Relaxed point defects in Fe3Ni4Ga (I4/mmm)

Each is one defect in a periodic cell, named by the atoms that it adds and removes. Nearby atoms may have rearranged, and its site needn't be the most stable one. Unless it was free, the lattice is the bulk crystal's, which may come from another functional.

One Ni vacancy (Fe27Ga9Ni35, net moment 99.3 μB), relaxed in r2SCAN:
71
Lattice="-5.4426 -5.4426 -6.9416 -5.4426 5.4426 -6.9416 5.4426 5.4426 -6.9416" pbc="T T T"
Fe -3.613 3.615 -17.368
Fe -5.443 5.437 -17.385
Ni -7.269 1.814 -15.583
Ni -3.616 1.814 -15.583
Ni -5.443 3.629 -15.611
Ni -1.806 3.625 -15.573
Ni -3.633 5.448 -15.627
Ni -1.822 7.257 -15.61
Ga -5.443 1.814 -13.887
Fe -3.632 3.637 -13.886
Ga -1.821 5.451 -13.886
Ga -1.821 9.062 -13.886
Fe 0 0.009 -13.801
Ga -1.788 1.814 -13.793
Fe 0 3.619 -13.801
Ni -9.036 -0.042 -12.16
Ni -5.443 -0.006 -12.163
Ni -1.849 -0.042 -12.16
Ni -7.25 1.814 -12.168
Ni -3.635 1.814 -12.168
Ni -5.443 3.634 -12.163
Ni -1.849 3.671 -12.16
Ni -3.65 5.462 -12.16
Ni 0 5.456 -12.163
Ni -1.826 7.257 -12.162
Ni 0 9.058 -12.163
Fe -1.81 1.814 -10.497
Fe 1.81 1.814 -10.497
Fe -5.443 -1.836 -10.411
Fe -1.829 -1.828 -10.427
Fe -7.244 -0.011 -10.384
Fe -3.641 -0.011 -10.384
Fe -5.443 1.814 -10.432
Fe -7.244 3.639 -10.384
Fe -3.641 3.639 -10.384
Fe 0 3.634 -10.443
Fe -1.829 5.456 -10.427
Fe 1.829 5.456 -10.427
Fe 0 7.257 -10.38
Ni -5.443 -0.002 -8.65
Ni -1.81 0.006 -8.685
Ni -3.621 1.814 -8.669
Ni 0 1.814 -8.745
Ni -5.443 3.631 -8.65
Ni -1.81 3.623 -8.685
Ni 1.81 3.623 -8.685
Ni 0 5.442 -8.67
Ni -5.443 -3.628 -8.562
Ni -3.637 -1.817 -8.631
Ni -3.637 5.446 -8.631
Ni 3.637 5.446 -8.631
Ga 0 0.007 -6.962
Fe -1.797 1.814 -6.959
Fe 1.797 1.814 -6.959
Ga 0 3.622 -6.962
Ga -3.655 -3.628 -6.852
Fe -1.81 -1.806 -6.945
Ga -3.621 0.009 -6.945
Fe -5.443 1.814 -6.948
Ga -3.621 3.62 -6.945
Fe -1.81 5.434 -6.945
Fe 1.81 5.434 -6.945
Ni -3.593 -1.772 -5.219
Ni -1.793 0.019 -5.218
Ni -3.617 1.814 -5.221
Ni 0 1.814 -5.219
Ni -1.793 3.609 -5.218
Ni 1.793 3.609 -5.218
Fe 0 0.021 -3.47
Fe -1.796 1.814 -3.421
Fe 1.796 1.814 -3.421

One Ga vacancy (Fe27Ga8Ni36, net moment 100.6 μB), relaxed in r2SCAN:
71
Lattice="-5.4426 -5.4426 -6.9416 -5.4426 5.4426 -6.9416 5.4426 5.4426 -6.9416" pbc="T T T"
Fe -3.621 3.621 -17.411
Ni -5.443 3.657 -15.669
Ni -3.657 5.443 -15.669
Ni -7.24 1.839 -15.587
Ni -3.645 1.839 -15.587
Ni -1.839 3.645 -15.587
Ni -1.839 7.24 -15.587
Ga -5.443 1.854 -13.883
Ga -1.863 1.863 -13.883
Fe -3.801 3.801 -13.883
Ga -1.854 5.443 -13.883
Ni -9.059 0 -12.204
Ni -5.443 0 -12.17
Ni -1.827 0 -12.204
Ni -7.24 1.839 -12.179
Ni -3.645 1.839 -12.179
Ni 0 1.827 -12.204
Ni -1.839 3.645 -12.179
Ni 0 5.443 -12.17
Ni -1.839 7.24 -12.179
Ni 0 9.059 -12.204
Ni -5.443 3.657 -12.098
Ni -3.657 5.443 -12.098
Fe -1.822 -1.822 -10.47
Fe -1.822 1.822 -10.47
Fe 1.822 1.822 -10.47
Fe -5.443 -1.81 -10.417
Fe -7.253 0 -10.407
Fe -3.632 0 -10.407
Fe 0 0 -10.439
Fe -5.443 1.81 -10.417
Fe -3.621 3.621 -10.355
Fe 0 3.632 -10.407
Fe -1.81 5.443 -10.417
Fe 1.81 5.443 -10.417
Fe 0 7.253 -10.407
Ni -5.443 0 -8.654
Ni -1.785 0 -8.727
Ni 0 1.785 -8.727
Ni 0 5.443 -8.654
Ni -5.443 -3.616 -8.62
Ni -3.604 -1.797 -8.646
Ni -3.604 1.797 -8.646
Ni -5.443 3.616 -8.62
Ni -1.797 3.604 -8.646
Ni 1.797 3.604 -8.646
Ni -3.616 5.443 -8.62
Ni 3.616 5.443 -8.62
Ga -3.58 -3.58 -6.942
Fe -5.443 -1.79 -6.942
Fe -1.642 -1.642 -6.942
Ga -3.589 0 -6.942
Fe -1.642 1.642 -6.942
Fe 1.642 1.642 -6.942
Fe -5.443 1.79 -6.942
Ga -3.58 3.58 -6.942
Ga 0 3.589 -6.942
Ga 3.58 3.58 -6.942
Fe -1.79 5.443 -6.942
Fe 1.79 5.443 -6.942
Ni -3.604 -1.797 -5.237
Ni -1.785 0 -5.156
Ni -3.604 1.797 -5.237
Ni 0 1.785 -5.156
Ni -1.797 3.604 -5.237
Ni 1.797 3.604 -5.237
Fe -1.822 -1.822 -3.413
Fe 0 0 -3.444
Fe -1.822 1.822 -3.413
Fe 1.822 1.822 -3.413
Fe 0 0 0
